Relaxed structures from a DFT study of Hf(NEtMe)4 adsorbed on Si(100)-(2×1), with one NH2 and one H on each dimer, and every NH2 on the same side of the row

They can include metastable forms and reference structures, such as a clean host or a free molecule. Learned potentials proposed many of the starting structures, and made any amorphous part.

A slab (H56N8Si112), relaxed in r2SCAN+rVV10 with the first 64 atoms held:
176
Lattice="15.3747 0 0 0 15.3747 0 0 0 28" pbc="T T F"
H 1.139 0 5.006
H 2.704 0 5.006
H 4.983 0 5.006
H 6.548 0 5.006
H 8.827 0 5.006
H 10.392 0 5.006
H 12.671 0 5.006
H 14.235 0 5.006
H 1.137 3.844 5
H 2.707 3.844 5
H 4.98 3.844 5
H 6.551 3.844 5
H 8.824 3.844 5
H 10.395 3.844 5
H 12.668 3.844 5
H 14.238 3.844 5
H 1.139 7.687 5.006
H 2.704 7.687 5.006
H 4.983 7.687 5.006
H 6.548 7.687 5.006
H 8.827 7.687 5.006
H 10.392 7.687 5.006
H 12.671 7.687 5.006
H 14.235 7.687 5.006
H 1.137 11.531 5
H 2.707 11.531 5
H 4.98 11.531 5
H 6.551 11.531 5
H 8.824 11.531 5
H 10.395 11.531 5
H 12.668 11.531 5
H 14.238 11.531 5
Si 0 0 5.928
Si 3.844 0 5.928
Si 7.687 0 5.928
Si 11.531 0 5.928
Si 0 3.844 5.928
Si 3.844 3.844 5.928
Si 7.687 3.844 5.928
Si 11.531 3.844 5.928
Si 0 7.687 5.928
Si 3.844 7.687 5.928
Si 7.687 7.687 5.928
Si 11.531 7.687 5.928
Si 0 11.531 5.928
Si 3.844 11.531 5.928
Si 7.687 11.531 5.928
Si 11.531 11.531 5.928
Si 0 1.922 7.287
Si 3.844 1.922 7.287
Si 7.687 1.922 7.287
Si 11.531 1.922 7.287
Si 0 5.766 7.287
Si 3.844 5.766 7.287
Si 7.687 5.766 7.287
Si 11.531 5.766 7.287
Si 0 9.609 7.287
Si 3.844 9.609 7.287
Si 7.687 9.609 7.287
Si 11.531 9.609 7.287
Si 0 13.453 7.287
Si 3.844 13.453 7.287
Si 7.687 13.453 7.287
Si 11.531 13.453 7.287
Si 1.922 1.955 8.644
Si 5.766 1.955 8.645
Si 9.609 1.955 8.644
Si 13.453 1.955 8.645
Si 1.922 5.734 8.644
Si 5.766 5.734 8.644
Si 9.609 5.734 8.644
Si 13.453 5.734 8.644
Si 1.922 9.642 8.644
Si 5.766 9.642 8.645
Si 9.609 9.642 8.644
Si 13.453 9.642 8.645
Si 1.922 13.421 8.644
Si 5.766 13.421 8.644
Si 9.609 13.421 8.644
Si 13.453 13.421 8.644
Si 1.923 0 9.92
Si 5.766 0 9.921
Si 9.61 0 9.92
Si 13.453 0 9.921
Si 1.923 7.688 9.921
Si 5.766 7.688 9.921
Si 9.61 7.688 9.921
Si 13.454 7.688 9.921
Si 1.922 3.845 10.083
Si 5.765 3.845 10.084
Si 9.609 3.845 10.083
Si 13.453 3.845 10.083
Si 1.922 11.532 10.083
Si 5.765 11.532 10.083
Si 9.609 11.532 10.083
Si 13.453 11.532 10.083
Si 0.001 7.683 11.239
Si 3.845 7.683 11.239
Si 7.688 7.683 11.239
Si 11.532 7.683 11.239
Si 0.001 15.371 11.239
Si 3.845 15.371 11.239
Si 7.688 15.371 11.239
Si 11.532 15.371 11.239
Si 0 3.836 11.482
Si 3.843 3.836 11.483
Si 7.687 3.836 11.483
Si 11.53 3.836 11.482
Si 0 11.524 11.482
Si 3.843 11.524 11.482
Si 7.687 11.524 11.482
Si 11.53 11.524 11.482
Si 0.021 1.812 12.73
Si 3.865 1.812 12.73
Si 7.708 1.812 12.73
Si 11.552 1.812 12.73
Si 0 5.864 12.727
Si 3.843 5.864 12.727
Si 7.687 5.864 12.727
Si 11.531 5.864 12.727
Si 0.021 9.499 12.73
Si 3.865 9.499 12.73
Si 7.708 9.499 12.73
Si 11.552 9.499 12.73
Si 0 13.551 12.727
Si 3.843 13.551 12.727
Si 7.687 13.551 12.727
Si 11.531 13.551 12.727
Si 1.92 6.485 13.941
Si 5.764 6.485 13.941
Si 9.608 6.485 13.941
Si 13.451 6.485 13.941
Si 1.92 14.172 13.94
Si 5.764 14.172 13.94
Si 9.608 14.172 13.94
Si 13.451 14.172 13.94
Si 1.952 1.213 13.973
Si 5.796 1.213 13.973
Si 9.64 1.213 13.973
Si 13.483 1.213 13.973
Si 1.952 8.901 13.973
Si 5.796 8.901 13.973
Si 9.64 8.901 13.973
Si 13.483 8.901 13.973
H 1.921 5.948 15.34
H 5.765 5.948 15.34
H 9.609 5.948 15.34
H 13.452 5.948 15.34
H 1.921 13.634 15.339
H 5.765 13.634 15.339
H 9.609 13.634 15.339
H 13.452 13.634 15.339
N 2.084 1.782 15.616
N 5.928 1.782 15.616
N 9.772 1.781 15.616
N 13.615 1.781 15.616
N 2.085 9.47 15.616
N 5.928 9.47 15.616
N 9.772 9.47 15.616
N 13.616 9.47 15.615
H 2.342 2.753 15.732
H 6.187 2.753 15.732
H 10.03 2.753 15.732
H 13.873 2.753 15.731
H 2.343 10.442 15.731
H 6.188 10.442 15.731
H 10.031 10.442 15.731
H 13.874 10.442 15.731
H 1.298 1.576 16.221
H 5.142 1.577 16.221
H 8.986 1.575 16.221
H 12.829 1.575 16.221
H 1.299 9.265 16.221
H 5.142 9.266 16.221
H 8.986 9.265 16.221
H 12.83 9.265 16.221

A slab (C12H88HfN12Si112), relaxed in r2SCAN+rVV10 with the first 64 atoms held:
225
Lattice="15.3747 0 0 0 15.3747 0 0 0 35" pbc="T T F"
H 1.139 0 5.006
H 2.704 0 5.006
H 4.983 0 5.006
H 6.548 0 5.006
H 8.827 0 5.006
H 10.392 0 5.006
H 12.671 0 5.006
H 14.235 0 5.006
H 1.137 3.844 5
H 2.707 3.844 5
H 4.98 3.844 5
H 6.551 3.844 5
H 8.824 3.844 5
H 10.395 3.844 5
H 12.668 3.844 5
H 14.238 3.844 5
H 1.139 7.687 5.006
H 2.704 7.687 5.006
H 4.983 7.687 5.006
H 6.548 7.687 5.006
H 8.827 7.687 5.006
H 10.392 7.687 5.006
H 12.671 7.687 5.006
H 14.235 7.687 5.006
H 1.137 11.531 5
H 2.707 11.531 5
H 4.98 11.531 5
H 6.551 11.531 5
H 8.824 11.531 5
H 10.395 11.531 5
H 12.668 11.531 5
H 14.238 11.531 5
Si 0 0 5.928
Si 3.844 0 5.928
Si 7.687 0 5.928
Si 11.531 0 5.928
Si 0 3.844 5.928
Si 3.844 3.844 5.928
Si 7.687 3.844 5.928
Si 11.531 3.844 5.928
Si 0 7.687 5.928
Si 3.844 7.687 5.928
Si 7.687 7.687 5.928
Si 11.531 7.687 5.928
Si 0 11.531 5.928
Si 3.844 11.531 5.928
Si 7.687 11.531 5.928
Si 11.531 11.531 5.928
Si 0 1.922 7.287
Si 3.844 1.922 7.287
Si 7.687 1.922 7.287
Si 11.531 1.922 7.287
Si 0 5.766 7.287
Si 3.844 5.766 7.287
Si 7.687 5.766 7.287
Si 11.531 5.766 7.287
Si 0 9.609 7.287
Si 3.844 9.609 7.287
Si 7.687 9.609 7.287
Si 11.531 9.609 7.287
Si 0 13.453 7.287
Si 3.844 13.453 7.287
Si 7.687 13.453 7.287
Si 11.531 13.453 7.287
Si 1.922 1.955 8.645
Si 5.765 1.954 8.645
Si 9.61 1.955 8.642
Si 13.452 1.956 8.644
Si 1.923 5.734 8.645
Si 5.764 5.735 8.644
Si 9.61 5.736 8.642
Si 13.453 5.735 8.645
Si 1.923 9.643 8.645
Si 5.765 9.643 8.647
Si 9.609 9.643 8.644
Si 13.452 9.642 8.645
Si 1.924 13.423 8.647
Si 5.764 13.42 8.645
Si 9.61 13.417 8.642
Si 13.452 13.42 8.644
Si 1.923 0.004 9.925
Si 5.761 -0.001 9.921
Si 13.45 0.002 9.917
Si 1.921 7.689 9.921
Si 5.765 7.688 9.922
Si 9.613 7.69 9.919
Si 13.453 7.688 9.923
Si 9.616 15.373 9.912
Si 1.922 3.843 10.085
Si 5.762 3.844 10.082
Si 9.613 3.845 10.078
Si 13.454 3.845 10.084
Si 1.923 11.532 10.085
Si 5.764 11.533 10.089
Si 9.605 11.531 10.085
Si 13.448 11.53 10.084
Si 0.001 7.683 11.24
Si 3.842 7.684 11.24
Si 7.692 7.685 11.234
Si 11.532 7.684 11.243
Si 7.693 15.361 11.221
Si 11.53 15.366 11.239
Si 15.37 15.37 11.234
Si 3.844 0 11.252
Si 0.001 3.838 11.486
Si 3.843 3.831 11.488
Si 7.689 3.835 11.47
Si 11.532 3.842 11.482
Si 3.843 11.524 11.492
Si 7.685 11.524 11.49
Si 11.524 11.522 11.486
Si 15.372 11.518 11.478
Si 7.695 1.801 12.699
Si 11.53 1.814 12.721
Si 15.367 1.809 12.725
Si 3.836 5.86 12.723
Si 7.694 5.86 12.711
Si 11.533 5.865 12.732
Si 15.37 5.865 12.73
Si 0.02 9.498 12.731
Si 3.865 9.495 12.739
Si 7.707 9.495 12.735
Si 11.55 9.498 12.736
Si 15.364 13.548 12.71
Si 3.837 13.556 12.739
Si 7.692 13.561 12.728
Si 11.528 13.551 12.73
Si 3.818 1.81 12.754
Si 1.916 6.481 13.943
Si 5.769 6.467 13.915
Si 9.605 6.478 13.94
Si 1.899 14.164 13.939
Si 5.769 14.177 13.946
Si 13.452 14.179 13.93
Si 1.884 1.215 14.007
Si 5.772 1.246 13.95
Si 9.618 1.234 13.976
Si 13.447 1.236 13.971
Si 13.452 6.482 13.951
Si 1.949 8.897 13.977
Si 5.797 8.883 13.977
Si 9.638 8.895 13.977
Si 13.484 8.897 13.975
Si 9.609 14.185 13.952
H 1.909 5.942 15.341
H 5.789 5.889 15.293
H 9.599 5.936 15.337
H 13.454 5.953 15.35
H 1.859 13.569 15.312
H 5.793 13.568 15.311
H 9.611 13.626 15.342
H 13.458 13.635 15.327
H 5.422 3.016 15.447
N 13.448 1.978 15.535
N 5.86 2.099 15.543
N 1.727 1.83 15.619
N 9.768 1.896 15.577
H 10.054 2.864 15.649
N 5.932 9.426 15.629
N 2.081 9.46 15.622
N 9.763 9.455 15.622
N 13.623 9.466 15.617
H 6.842 2.313 15.731
H 1.413 2.79 15.69
H 2.338 10.431 15.742
H 10.032 10.423 15.749
H 13.86 10.442 15.734
H 6.19 10.396 15.761
H 14.276 1.849 16.104
H 12.61 1.878 16.094
H 1.295 9.25 16.226
H 5.148 9.208 16.233
H 8.976 9.249 16.225
H 12.854 9.237 16.234
H 2.486 1.669 16.292
H 9.095 1.685 16.306
H 7.042 15.333 16.385
H 3.198 14.819 16.52
H 4.918 15.191 16.591
H 4.046 5.476 16.747
H 8.031 4.303 17.02
H 8.624 15.157 17.124
C 4.009 15.138 17.193
H 3.334 3.967 17.324
H 6.254 6.038 17.308
C 7.559 15.308 17.347
C 4.06 4.747 17.57
N 3.721 1.04 17.824
N 5.386 4.182 17.759
H 4.147 14.324 17.925
H 7.223 14.396 17.869
C 7.784 4.704 18.008
C 6.358 5.221 18.038
H 1.767 0.368 18.146
N 7.312 1.143 18.117
Hf 5.469 2.152 18.096
H 8.493 5.502 18.236
H 10.109 0.745 18.321
H 1.62 2.819 18.378
H 9.767 2.466 18.521
H 3.691 5.268 18.469
C 2.56 0.896 18.698
H 7.929 3.906 18.739
C 9.658 1.483 18.986
H 6.156 5.678 19.023
C 2.005 2.215 19.202
C 8.192 1.181 19.288
H 2.809 0.25 19.556
H 2.771 2.79 19.725
H 8.136 0.219 19.825
H 10.236 1.482 19.914
H 1.182 2.035 19.896
H 7.813 1.939 19.977
N 5.296 2.357 20.121
H 5.365 0.257 20.226
H 4.817 4.366 20.314
C 5.293 1.127 20.891
C 5.122 3.532 20.952
H 7.183 4.193 21.049
H 4.366 1.02 21.474
H 6.134 1.056 21.595
H 4.295 3.364 21.663
C 6.37 3.938 21.733
H 6.717 3.134 22.385
H 6.168 4.809 22.361

A slab (C12H88HfN12Si112), relaxed in r2SCAN+rVV10 with the first 64 atoms held:
225
Lattice="15.3747 0 0 0 15.3747 0 0 0 35" pbc="T T F"
H 1.139 0 5.006
H 2.704 0 5.006
H 4.983 0 5.006
H 6.548 0 5.006
H 8.827 0 5.006
H 10.392 0 5.006
H 12.671 0 5.006
H 14.235 0 5.006
H 1.137 3.844 5
H 2.707 3.844 5
H 4.98 3.844 5
H 6.551 3.844 5
H 8.824 3.844 5
H 10.395 3.844 5
H 12.668 3.844 5
H 14.238 3.844 5
H 1.139 7.687 5.006
H 2.704 7.687 5.006
H 4.983 7.687 5.006
H 6.548 7.687 5.006
H 8.827 7.687 5.006
H 10.392 7.687 5.006
H 12.671 7.687 5.006
H 14.235 7.687 5.006
H 1.137 11.531 5
H 2.707 11.531 5
H 4.98 11.531 5
H 6.551 11.531 5
H 8.824 11.531 5
H 10.395 11.531 5
H 12.668 11.531 5
H 14.238 11.531 5
Si 0 0 5.928
Si 3.844 0 5.928
Si 7.687 0 5.928
Si 11.531 0 5.928
Si 0 3.844 5.928
Si 3.844 3.844 5.928
Si 7.687 3.844 5.928
Si 11.531 3.844 5.928
Si 0 7.687 5.928
Si 3.844 7.687 5.928
Si 7.687 7.687 5.928
Si 11.531 7.687 5.928
Si 0 11.531 5.928
Si 3.844 11.531 5.928
Si 7.687 11.531 5.928
Si 11.531 11.531 5.928
Si 0 1.922 7.287
Si 3.844 1.922 7.287
Si 7.687 1.922 7.287
Si 11.531 1.922 7.287
Si 0 5.766 7.287
Si 3.844 5.766 7.287
Si 7.687 5.766 7.287
Si 11.531 5.766 7.287
Si 0 9.609 7.287
Si 3.844 9.609 7.287
Si 7.687 9.609 7.287
Si 11.531 9.609 7.287
Si 0 13.453 7.287
Si 3.844 13.453 7.287
Si 7.687 13.453 7.287
Si 11.531 13.453 7.287
Si 1.923 1.955 8.646
Si 5.765 1.959 8.646
Si 9.61 1.959 8.644
Si 13.453 1.956 8.644
Si 1.924 5.732 8.646
Si 5.764 5.73 8.648
Si 9.609 5.734 8.646
Si 13.453 5.732 8.645
Si 1.922 9.639 8.644
Si 5.767 9.641 8.641
Si 9.61 9.641 8.645
Si 13.452 9.638 8.642
Si 1.924 13.421 8.642
Si 5.764 13.429 8.646
Si 9.609 13.423 8.644
Si 13.451 13.419 8.64
Si 1.925 -0.001 9.92
Si 5.759 0.01 9.926
Si 9.608 0.005 9.917
Si 1.924 7.686 9.922
Si 5.77 7.688 9.918
Si 9.611 7.688 9.924
Si 13.454 7.685 9.921
Si 13.445 15.373 9.913
Si 1.928 3.843 10.089
Si 5.758 3.841 10.097
Si 9.606 3.846 10.088
Si 13.455 3.844 10.088
Si 1.921 11.531 10.079
Si 5.771 11.533 10.072
Si 9.611 11.531 10.081
Si 13.447 11.53 10.075
Si 7.687 0.005 11.233
Si 0.001 7.679 11.24
Si 3.851 7.685 11.235
Si 7.689 7.684 11.242
Si 11.534 7.683 11.242
Si 11.528 15.373 11.237
Si 15.369 15.357 11.221
Si 3.839 0.01 11.255
Si 0.007 3.836 11.487
Si 3.838 3.825 11.51
Si 7.684 3.835 11.492
Si 11.53 3.838 11.486
Si 3.852 11.523 11.465
Si 7.689 11.521 11.475
Si 11.532 11.524 11.483
Si 15.365 11.518 11.468
Si 0.019 1.792 12.707
Si 7.696 1.808 12.739
Si 11.543 1.812 12.732
Si 0.006 5.865 12.738
Si 3.85 5.87 12.729
Si 7.686 5.866 12.733
Si 11.533 5.865 12.732
Si 0.016 9.504 12.722
Si 3.873 9.508 12.717
Si 7.709 9.502 12.731
Si 11.554 9.5 12.732
Si 3.857 13.544 12.709
Si 15.364 13.54 12.71
Si 7.693 13.554 12.705
Si 11.53 13.554 12.725
Si 3.845 1.801 12.788
Si 1.932 6.525 13.925
Si 5.765 6.492 13.949
Si 9.609 6.487 13.944
Si 13.455 6.485 13.947
Si 1.923 14.116 13.914
Si 5.778 14.154 13.932
Si 9.604 14.169 13.936
Si 13.452 14.172 13.942
Si 1.906 1.161 13.996
Si 5.794 1.21 14.011
Si 9.631 1.211 13.978
Si 13.483 1.219 13.962
Si 1.956 8.931 13.954
Si 5.795 8.91 13.974
Si 9.641 8.903 13.975
Si 13.486 8.903 13.975
H 13.454 5.948 15.347
H 1.957 6.047 15.336
H 5.765 5.957 15.349
H 9.61 5.952 15.344
H 1.932 13.498 15.276
H 5.815 13.522 15.286
H 9.597 13.625 15.332
H 13.445 13.617 15.333
N 5.942 1.837 15.626
N 9.764 1.775 15.621
N 13.654 1.841 15.588
N 2.092 9.494 15.598
N 5.918 9.488 15.613
N 9.775 9.47 15.617
N 13.623 9.473 15.616
N 1.802 1.737 15.668
H 10.043 2.739 15.745
H 6.244 2.801 15.693
H 13.79 2.844 15.657
H 10.03 10.443 15.735
H 13.897 10.44 15.734
H 2.343 10.468 15.721
H 6.186 10.457 15.728
H 2.126 2.693 15.783
H 0.827 1.727 15.977
H 8.974 1.58 16.224
H 12.933 1.571 16.247
H 1.316 9.274 16.211
H 5.128 9.29 16.216
H 8.994 9.259 16.227
H 12.839 9.275 16.225
H 5.179 1.68 16.283
H 3.521 4.379 16.329
H 3.523 15.083 16.391
H 0.945 4.663 16.532
H 1.237 14.827 16.817
H 14.862 15.058 16.821
H 5.212 14.949 16.852
H 4.09 12.806 17.221
C 4.19 14.969 17.255
C 3.476 4.251 17.427
C 0.364 14.896 17.468
C 1.103 4.542 17.619
H 4.326 3.624 17.714
H 14.915 3.064 17.857
N 2.227 3.665 17.878
H 3.635 5.25 17.861
C 3.907 13.626 17.924
H 0.247 13.912 17.944
H 14.371 4.739 18.032
H 1.331 5.556 17.989
N 4.045 0.759 18.12
C 15.189 4.048 18.247
H 6.113 1.161 18.348
H 2.869 13.565 18.255
N 0.534 0.597 18.421
Hf 2.257 1.713 18.532
H 13.878 1.09 18.65
H 4.548 13.469 18.794
C 5.219 0.957 18.957
C 14.743 0.79 19.27
H 15.287 3.966 19.332
H 14.011 14.118 19.487
H 5.449 0.082 19.582
H 5.067 1.801 19.634
H 14.946 1.629 19.942
C 14.332 14.955 20.108
H 1.998 14.739 20.3
H 2.292 4.197 20.378
N 2.324 2.104 20.544
H 15.155 14.617 20.739
H 3.66 15.021 20.828
H 13.495 15.223 20.755
C 2.237 3.423 21.143
C 2.616 15.067 21.139
C 2.243 1.094 21.591
H 1.294 3.556 21.699
H 3.052 3.59 21.864
H 1.226 1.082 22.023
H 2.472 14.357 21.956
H 2.91 1.382 22.419

A slab (C12H88HfN12Si112), relaxed in r2SCAN+rVV10 with the first 64 atoms held:
225
Lattice="15.3747 0 0 0 15.3747 0 0 0 35" pbc="T T F"
H 1.139 0 5.006
H 2.704 0 5.006
H 4.983 0 5.006
H 6.548 0 5.006
H 8.827 0 5.006
H 10.392 0 5.006
H 12.671 0 5.006
H 14.235 0 5.006
H 1.137 3.844 5
H 2.707 3.844 5
H 4.98 3.844 5
H 6.551 3.844 5
H 8.824 3.844 5
H 10.395 3.844 5
H 12.668 3.844 5
H 14.238 3.844 5
H 1.139 7.687 5.006
H 2.704 7.687 5.006
H 4.983 7.687 5.006
H 6.548 7.687 5.006
H 8.827 7.687 5.006
H 10.392 7.687 5.006
H 12.671 7.687 5.006
H 14.235 7.687 5.006
H 1.137 11.531 5
H 2.707 11.531 5
H 4.98 11.531 5
H 6.551 11.531 5
H 8.824 11.531 5
H 10.395 11.531 5
H 12.668 11.531 5
H 14.238 11.531 5
Si 0 0 5.928
Si 3.844 0 5.928
Si 7.687 0 5.928
Si 11.531 0 5.928
Si 0 3.844 5.928
Si 3.844 3.844 5.928
Si 7.687 3.844 5.928
Si 11.531 3.844 5.928
Si 0 7.687 5.928
Si 3.844 7.687 5.928
Si 7.687 7.687 5.928
Si 11.531 7.687 5.928
Si 0 11.531 5.928
Si 3.844 11.531 5.928
Si 7.687 11.531 5.928
Si 11.531 11.531 5.928
Si 0 1.922 7.287
Si 3.844 1.922 7.287
Si 7.687 1.922 7.287
Si 11.531 1.922 7.287
Si 0 5.766 7.287
Si 3.844 5.766 7.287
Si 7.687 5.766 7.287
Si 11.531 5.766 7.287
Si 0 9.609 7.287
Si 3.844 9.609 7.287
Si 7.687 9.609 7.287
Si 11.531 9.609 7.287
Si 0 13.453 7.287
Si 3.844 13.453 7.287
Si 7.687 13.453 7.287
Si 11.531 13.453 7.287
Si 1.922 1.956 8.644
Si 5.766 1.956 8.646
Si 9.608 1.958 8.646
Si 13.454 1.958 8.644
Si 1.922 5.732 8.644
Si 5.767 5.732 8.646
Si 9.607 5.73 8.648
Si 13.452 5.734 8.645
Si 1.92 9.641 8.642
Si 5.766 9.64 8.644
Si 9.61 9.64 8.642
Si 13.454 9.641 8.644
Si 1.92 13.422 8.641
Si 5.767 13.423 8.644
Si 9.608 13.427 8.644
Si 13.453 13.422 8.643
Si 1.919 0 9.917
Si 5.771 0.001 9.923
Si 9.605 0.006 9.924
Si 13.455 0.004 9.916
Si 1.92 7.688 9.918
Si 5.767 7.686 9.922
Si 9.61 7.686 9.92
Si 13.454 7.687 9.922
Si 1.923 3.843 10.087
Si 5.772 3.843 10.091
Si 9.602 3.841 10.095
Si 13.45 3.845 10.087
Si 1.916 11.532 10.075
Si 5.764 11.532 10.078
Si 9.613 11.532 10.073
Si 13.456 11.531 10.079
Si 11.534 0.003 11.23
Si 0.001 7.683 11.241
Si 3.841 7.684 11.234
Si 7.691 7.68 11.24
Si 11.532 7.683 11.239
Si -0.001 15.372 11.239
Si 3.843 15.364 11.228
Si 7.687 0.006 11.254
Si -0.001 3.837 11.485
Si 3.849 3.836 11.485
Si 7.684 3.826 11.511
Si 11.527 3.833 11.49
Si 0.001 11.524 11.483
Si 3.835 11.522 11.469
Si 7.693 11.522 11.466
Si 11.534 11.52 11.472
Si 0.016 1.812 12.73
Si 3.868 1.8 12.719
Si 11.543 1.805 12.737
Si -0.001 5.865 12.731
Si 3.842 5.868 12.726
Si 7.686 5.867 12.739
Si 11.529 5.865 12.729
Si 0.021 9.5 12.731
Si 3.857 9.506 12.719
Si 7.713 9.506 12.719
Si 11.552 9.501 12.728
Si 3.835 13.544 12.712
Si 7.697 13.541 12.713
Si 0.002 13.554 12.728
Si 11.54 13.551 12.701
Si 7.703 1.8 12.783
Si 1.921 6.486 13.944
Si 5.758 6.522 13.924
Si 9.609 6.494 13.946
Si 13.45 6.485 13.942
Si 5.765 14.125 13.921
Si 9.625 14.143 13.926
Si 1.923 14.176 13.943
Si 13.449 14.168 13.935
Si 1.954 1.222 13.964
Si 5.769 1.167 13.992
Si 9.648 1.196 14.013
Si 13.478 1.21 13.976
Si 1.953 8.903 13.973
Si 5.794 8.928 13.952
Si 9.638 8.909 13.97
Si 13.482 8.902 13.973
H 1.927 5.949 15.344
H 13.45 5.949 15.342
H 5.738 6.048 15.336
H 9.621 5.966 15.347
H 5.762 13.53 15.294
H 9.663 13.511 15.28
H 1.924 13.629 15.338
H 13.44 13.624 15.331
N 2.109 1.828 15.594
N 9.817 1.789 15.639
N 13.609 1.773 15.619
N 2.093 9.473 15.614
N 5.924 9.488 15.599
N 9.766 9.48 15.613
N 13.613 9.47 15.615
N 5.731 1.747 15.664
H 13.886 2.739 15.741
H 2.313 2.816 15.684
H 10.089 2.76 15.73
H 2.355 10.444 15.73
H 13.873 10.441 15.733
H 6.18 10.46 15.721
H 10.024 10.451 15.729
H 6.039 2.712 15.753
H 4.781 1.712 16.038
H 1.356 1.593 16.23
H 12.812 1.582 16.216
H 7.418 4.56 16.212
H 1.313 9.266 16.226
H 5.138 9.276 16.202
H 8.977 9.275 16.215
H 12.828 9.263 16.221
H 9.088 1.585 16.32
H 7.346 15.108 16.434
H 4.652 4.468 16.498
H 9.028 14.817 16.891
H 3.406 15.16 16.949
H 5.135 14.81 17.043
C 7.293 4.636 17.31
C 8.013 14.953 17.287
H 7.038 5.691 17.496
C 4.903 4.352 17.566
H 9.422 4.925 17.576
C 4.251 15.036 17.644
N 6.22 3.785 17.785
H 7.727 14.003 17.76
H 8.882 3.263 17.851
H 4.129 3.713 18.007
C 8.615 4.315 17.987
H 4.808 5.349 18.021
N 7.962 0.719 18.187
H 4.05 14.147 18.257
N 4.474 0.855 18.436
H 10.037 0.898 18.477
H 2.485 1.532 18.491
Hf 6.265 1.856 18.497
C 9.121 0.759 19.076
H 8.552 4.505 19.06
C 3.303 1.275 19.187
H 9.511 14.007 19.35
H 9.027 1.639 19.72
H 3.555 2.195 19.727
H 2.405 14.729 19.701
C 9.296 14.894 19.949
C 2.781 0.252 20.194
H 6.378 4.374 20.385
N 6.379 2.309 20.479
H 8.393 14.701 20.53
H 10.128 15.033 20.642
H 1.959 0.679 20.773
H 6.094 0.266 20.873
H 3.571 15.331 20.886
C 6.468 3.595 21.146
H 8.63 3.671 21.291
C 6.291 1.199 21.41
H 5.613 3.718 21.834
C 7.759 3.807 21.936
H 7.213 1.048 21.989
H 5.469 1.342 22.129
H 7.795 4.818 22.348
H 7.846 3.109 22.769
